Relaxed structures: Fm-3m PbS(111) on R-3 Zn2SiO4(21-31)

8 cells of PbS(111) on 1 of Zn2SiO4(21-31), with [01-1] along [1-10-1]; the film is strained by +4.3% and −0.6% in the plane and −2.1% along its normal. The learned potential PET-MAD placed the film on the substrate, for up to three pairs of terminations. DFT then relaxed up to 6 Å on each side of the interface, with the rest of the substrate held and the rest of the film rigid, and the same atoms of each slab alone.

The interface (120 O, 56 Pb, 56 S, 30 Si and 60 Zn atoms), relaxed in r2SCAN+rVV10:
322
Lattice="8.6096 0 0 0.6978 14.738 0 0 0 57.6" pbc="T T F"
O 7.141 8.375 7.073
O 7.817 0.298 7.155
Zn 0.173 2.161 7.409
O 1.213 3.754 7.356
O 4.536 7.956 7.441
O 1.685 13.054 7.48
Zn 6.033 0.001 7.585
Zn 7.267 10.04 7.643
O 5.34 13.546 7.619
Zn 2.918 7.164 7.77
O 7.08 3.221 7.889
O 1.406 8.215 7.904
Zn 7.737 5.022 8.086
Si 5.985 7.808 8.06
Si 0.967 14.278 8.2
Zn 2.54 11.675 8.281
O 6.977 11.639 8.408
O 3.179 5.382 8.496
O 6.326 6.253 8.476
O 1.166 0.851 8.565
Si 1.848 4.433 8.686
Si 5.53 12.406 8.715
O 4.32 11.287 8.761
O 5.834 1.226 9.101
O 0.617 5.411 9.177
O 1.19 10.537 9.151
Si 6.517 2.674 9.326
Si 1.399 8.905 9.34
O 6.031 8.813 9.434
Zn 4.874 5.455 9.515
O 8.85 13.689 9.594
O 2.215 3.345 9.847
Zn 8.43 11.81 9.753
O 5.386 3.646 9.981
Zn 4.411 9.733 10.004
O 2.852 8.619 10.076
Zn 0.981 1.905 10.171
O 5.676 13.022 10.228
O 7.785 2.653 10.364
O 8.885 8.294 10.358
Zn 5.361 0.136 10.616
Zn 8.832 6.402 10.768
Zn 3.809 2.963 10.877
Zn 7.222 9.054 10.972
O 4.868 6.451 11.223
O 7.708 10.918 11.317
O 3.837 1.081 11.352
Zn 3.158 7.333 11.488
Zn 9.055 14.152 11.515
O 1.235 0.616 11.575
O 7.311 5.6 11.668
O 1.815 5.985 11.804
O 4.378 10.481 11.886
Zn 5.048 12.319 11.924
O 6.723 0.327 11.97
Zn 7.657 3.726 11.987
Si 2.686 0.438 12.287
Si 6.092 6.483 12.309
O 3.446 3.97 12.492
O 6.654 7.997 12.514
O 3.657 13.584 12.562
O 9.205 12.607 12.749
Si 2.067 4.767 12.843
Si 7.938 11.569 12.802
O 0.8 3.728 12.896
O 6.348 2.752 13.084
O 3.352 8.339 13.132
O 6.559 12.365 13.154
Si 3.913 9.853 13.337
Si 6.622 1.16 13.359
O 2.548 1.247 13.696
Zn 4.952 3.995 13.721
O 5.649 5.825 13.742
Zn 2.351 12.616 13.654
O 8.212 10.373 13.872
O 2.724 10.751 14.015
O 8.049 0.97 14.139
Zn 0.921 2.216 14.134
Zn 6.873 8.998 14.175
O 5.447 0.521 14.287
O 2.291 5.443 14.318
O 5.16 9.877 14.388
Zn 2.771 7.289 14.66
Zn 6.183 13.375 14.763
Zn 1.185 10.063 14.972
Zn 3.899 1.411 15.075
O 2.209 13.561 15.347
O 4.38 3.257 15.417
O 1.223 8.179 15.448
Zn 5.749 6.484 15.601
O 7.231 7.731 15.596
Zn 9.105 14.44 15.56
O 4.644 12.688 15.72
O 7.766 13.065 15.863
O 1.022 2.876 15.993
Zn 1.718 4.705 16.014
O 4.122 7.454 16.039
Zn 5.017 10.822 16.081
Si 8.658 7.54 16.376
Si 3.455 13.586 16.398
O 3.319 0.361 16.603
O 0.809 11.073 16.582
O 0.322 5.948 16.651
O 5.87 4.972 16.839
Si 4.603 3.934 16.892
Si 8.039 11.869 16.933
O 6.773 10.831 16.985
O 8.626 0.704 17.221
O 3.224 4.73 17.243
O 3.711 9.855 17.173
Si 0.578 2.217 17.426
Si 3.984 8.263 17.448
Zn 7.626 4.981 17.743
O 8.52 8.349 17.785
Zn 2.315 11.098 17.81
O 3.011 12.927 17.831
O 4.877 2.738 17.962
O 7.998 3.115 18.104
O 5.411 8.072 18.228
Zn 6.893 9.319 18.223
Zn 3.538 1.363 18.264
O 2.81 7.624 18.376
O 8.263 12.546 18.407
O 1.824 2.242 18.477
Zn 8.743 14.392 18.75
Zn 2.848 5.74 18.853
Zn 6.459 2.428 19.061
Zn 1.262 8.514 19.164
O 7.483 5.926 19.436
O 6.497 0.544 19.537
O 1.742 10.36 19.507
Zn 5.77 6.805 19.65
O 3.896 0.096 19.686
Zn 3.112 13.587 19.691
O 1.309 5.053 19.809
O 4.431 5.43 19.952
O 6.994 9.979 20.082
Zn 7.691 11.808 20.103
O 1.485 14.556 20.128
Zn 1.682 3.187 20.171
Si 8.729 5.95 20.487
Si 6.021 14.643 20.466
O 6.083 3.438 20.671
O 0.681 7.464 20.693
O 6.295 13.051 20.741
O 3.233 12.075 20.928
Si 4.704 4.234 21.022
Si 1.966 11.036 20.981
O 3.438 3.196 21.075
O 0.376 2.219 21.262
O 5.989 7.807 21.31
O 0.587 11.833 21.332
Si 0.641 0.625 21.545
Si 6.552 9.317 21.518
Zn 5 12.047 21.789
O 5.226 0.717 21.868
Zn 7.566 3.446 21.931
O 8.287 5.258 21.904
O 2.283 9.852 22.061
Zn 3.58 1.654 22.245
O 5.362 10.204 22.214
O 2.073 0.438 22.323
Zn 0.937 8.483 22.338
O 8.08 0.006 22.5
O 4.937 4.904 22.497
O 7.831 9.381 22.529
Zn 5.197 6.791 22.738
Zn 8.844 12.847 22.958
Zn 6.505 0.906 23.326
Zn 3.834 9.612 23.282
O 4.935 13.077 23.418
O 1.22 7.097 23.647
Zn 3.137 13.794 23.649
O 6.914 2.79 23.665
Zn 8.239 6.02 23.735
O 3.761 7.696 23.661
O 1.891 12.339 23.876
O 6.636 7.02 23.983
O 3.931 2.303 24.061
O 7.35 12.242 24.069
Zn 7.714 10.33 24.2
Zn 4.601 4.178 24.266
Si 2.595 6.932 24.501
O 2.979 5.328 24.635
Si 6.071 13.152 24.582
O 6.639 14.65 24.885
O 8.452 4.468 24.98
O 3.509 10.484 24.993
Si 7.234 3.371 25.17
Zn 1.66 4.107 25.169
O 6.27 9.434 25.184
O 0.822 10.265 25.193
Si 2.1 11.322 25.156
O 3.572 14.728 25.3
Si 3.323 1.55 25.389
Si 6.529 7.832 25.391
O 1.922 2.352 25.705
O 5.991 4.332 25.674
O 2.32 7.554 25.97
O 5.457 12.563 25.978
O 7.92 7.487 26.131
O 7.482 2.153 26.196
Zn 5.096 10.655 26.219
O 5.357 7.113 26.282
Zn 0.762 8.64 26.525
O 2.193 12.211 26.5
O 4.322 1.752 26.633
Zn 6.011 0.856 26.737
Zn 3.768 13.344 26.798
Zn 6.605 5.732 27.008
Pb 0.662 0.938 27.172
Pb 8.22 11.822 27.281
Pb 3.833 8.262 27.503
Pb 3.542 3.906 27.653
S 5.878 10.566 28.448
S 1.048 9.764 28.54
S 7.591 14.34 28.496
S 1.204 2.932 28.92
S 7.345 6.227 29.044
S 3.599 14.005 28.956
S 3.262 6.329 29.211
S 5.287 2.945 29.314
Pb 7.623 8.962 30.246
Pb 5.719 12.781 30.313
Pb 0.978 5.245 30.599
Pb 1.542 12.684 30.599
Pb 7.37 1.608 30.688
Pb 3.156 1.655 30.665
Pb 5.413 5.286 30.802
Pb 3.29 8.892 30.818
S 0.827 0.187 32.235
S 1.185 7.825 32.223
S 7.878 11.374 32.224
S 3.49 11.502 32.152
S 5.297 0.392 32.276
S 3.057 4.033 32.416
S 7.544 4.005 32.403
S 5.383 7.88 32.362
Pb 1.015 2.835 33.981
Pb 5.32 2.835 33.981
Pb 3.342 6.52 33.981
Pb 7.647 6.52 33.981
Pb 1.364 10.204 33.981
Pb 5.669 10.204 33.981
Pb 3.691 13.889 33.981
Pb 7.996 13.889 33.981
S 3.11 1.607 35.662
S 7.415 1.607 35.662
S 1.132 5.292 35.662
S 5.436 5.292 35.662
S 3.459 8.976 35.662
S 7.763 8.976 35.662
S 1.481 12.661 35.662
S 5.785 12.661 35.662
Pb 0.899 0.379 37.343
Pb 5.204 0.379 37.343
Pb 3.226 4.064 37.343
Pb 7.531 4.064 37.343
Pb 1.248 7.748 37.343
Pb 5.553 7.748 37.343
Pb 3.575 11.432 37.343
Pb 7.88 11.432 37.343
S 1.015 2.835 39.023
S 5.32 2.835 39.023
S 3.342 6.52 39.023
S 7.647 6.52 39.023
S 1.364 10.204 39.023
S 5.669 10.204 39.023
S 3.691 13.889 39.023
S 7.996 13.889 39.023
Pb 3.11 1.607 40.703
Pb 7.415 1.607 40.703
Pb 1.132 5.292 40.703
Pb 5.436 5.292 40.703
Pb 3.459 8.976 40.703
Pb 7.763 8.976 40.703
Pb 1.481 12.661 40.703
Pb 5.785 12.661 40.703
S 0.899 0.379 42.384
S 5.204 0.379 42.384
S 3.226 4.064 42.384
S 7.531 4.064 42.384
S 1.248 7.748 42.384
S 5.553 7.748 42.384
S 3.575 11.432 42.384
S 7.88 11.432 42.384
Pb 1.015 2.835 44.065
Pb 5.32 2.835 44.065
Pb 3.342 6.52 44.065
Pb 7.647 6.52 44.065
Pb 1.364 10.204 44.065
Pb 5.669 10.204 44.065
Pb 3.691 13.889 44.065
Pb 7.996 13.889 44.065
S 7.57 1.582 45.719
S 1.287 5.267 45.719
S 3.614 8.951 45.719
S 5.941 12.636 45.719
S 3.074 1.642 45.79
S 5.401 5.326 45.79
S 7.728 9.011 45.79
S 1.445 12.695 45.79
Pb 0.97 0.402 47.423
Pb 3.296 4.087 47.423
Pb 5.623 7.771 47.423
Pb 7.95 11.456 47.423
Pb 5.246 0.422 47.46
Pb 7.573 4.106 47.46
Pb 1.29 7.791 47.46
Pb 3.617 11.475 47.46
S 5.588 2.814 49.054
S 7.915 6.498 49.054
S 1.632 10.183 49.054
S 3.959 13.867 49.054
S 0.947 2.913 49.223
S 3.274 6.597 49.223
S 5.601 10.282 49.223
S 7.928 13.966 49.223
Pb 7.411 1.685 50.524
Pb 1.128 5.369 50.524
Pb 3.455 9.054 50.524
Pb 5.782 12.738 50.524

The strained slab of Fm-3m PbS(111) alone (56 Pb and 56 S atoms), relaxed in r2SCAN+rVV10:
112
Lattice="8.6096 0 0 0.6978 14.738 0 0 0 38.4" pbc="T T F"
Pb 0.901 0.31 7.744
Pb 3.228 3.994 7.743
Pb 5.555 7.678 7.745
Pb 7.881 11.363 7.743
S 1.07 2.781 9.015
S 3.396 6.465 9.015
S 5.724 10.15 9.016
S 8.051 13.834 9.015
S 5.072 2.839 9.175
S 7.399 6.523 9.177
S 1.115 10.209 9.177
S 3.444 13.893 9.176
Pb 3.091 1.546 10.759
Pb 7.354 1.567 10.833
Pb 5.417 5.23 10.76
Pb 1.071 5.252 10.834
Pb 3.398 8.935 10.833
Pb 7.745 8.914 10.76
Pb 1.462 12.6 10.76
Pb 5.725 12.621 10.833
S 5.24 0.345 12.44
S 7.567 4.029 12.44
S 1.284 7.714 12.44
S 3.611 11.398 12.439
S 0.749 0.393 12.506
S 3.075 4.077 12.505
S 5.402 7.762 12.506
S 7.73 11.446 12.505
Pb 1.019 2.827 14.16
Pb 5.324 2.827 14.16
Pb 3.346 6.512 14.16
Pb 7.65 6.512 14.16
Pb 1.368 10.196 14.16
Pb 5.672 10.196 14.16
Pb 3.695 13.881 14.16
Pb 7.999 13.881 14.16
S 3.113 1.599 15.84
S 7.418 1.599 15.84
S 1.135 5.284 15.84
S 5.44 5.284 15.84
S 3.462 8.968 15.84
S 7.767 8.968 15.84
S 1.484 12.653 15.84
S 5.789 12.653 15.84
Pb 0.902 0.371 17.521
Pb 5.207 0.371 17.521
Pb 3.229 4.056 17.521
Pb 7.534 4.056 17.521
Pb 1.251 7.74 17.521
Pb 5.556 7.74 17.521
Pb 3.578 11.425 17.521
Pb 7.883 11.425 17.521
S 1.019 2.827 19.201
S 5.324 2.827 19.201
S 3.346 6.512 19.201
S 7.65 6.512 19.201
S 1.368 10.196 19.201
S 5.672 10.196 19.201
S 3.695 13.881 19.201
S 7.999 13.881 19.201
Pb 3.113 1.599 20.882
Pb 7.418 1.599 20.882
Pb 1.135 5.284 20.882
Pb 5.44 5.284 20.882
Pb 3.462 8.968 20.882
Pb 7.767 8.968 20.882
Pb 1.484 12.653 20.882
Pb 5.789 12.653 20.882
S 0.902 0.371 22.563
S 5.207 0.371 22.563
S 3.229 4.056 22.563
S 7.534 4.056 22.563
S 1.251 7.74 22.563
S 5.556 7.74 22.563
S 3.578 11.425 22.563
S 7.883 11.425 22.563
Pb 1.019 2.827 24.243
Pb 5.324 2.827 24.243
Pb 3.346 6.512 24.243
Pb 7.65 6.512 24.243
Pb 1.368 10.196 24.243
Pb 5.672 10.196 24.243
Pb 3.695 13.881 24.243
Pb 7.999 13.881 24.243
S 7.573 1.574 25.897
S 1.29 5.259 25.897
S 3.617 8.943 25.897
S 5.944 12.628 25.897
S 3.077 1.634 25.968
S 5.404 5.318 25.968
S 7.731 9.003 25.968
S 1.448 12.687 25.968
Pb 0.973 0.394 27.602
Pb 5.249 0.414 27.639
Pb 3.3 4.079 27.602
Pb 7.576 4.098 27.639
Pb 1.293 7.783 27.639
Pb 5.627 7.763 27.602
Pb 7.954 11.448 27.602
Pb 3.62 11.467 27.639
S 5.591 2.806 29.232
S 7.918 6.49 29.232
S 1.635 10.175 29.232
S 3.962 13.859 29.232
S 0.951 2.905 29.402
S 3.278 6.589 29.402
S 5.604 10.274 29.402
S 7.931 13.958 29.402
Pb 7.414 1.677 30.703
Pb 1.131 5.361 30.703
Pb 3.458 9.046 30.703
Pb 5.785 12.73 30.703
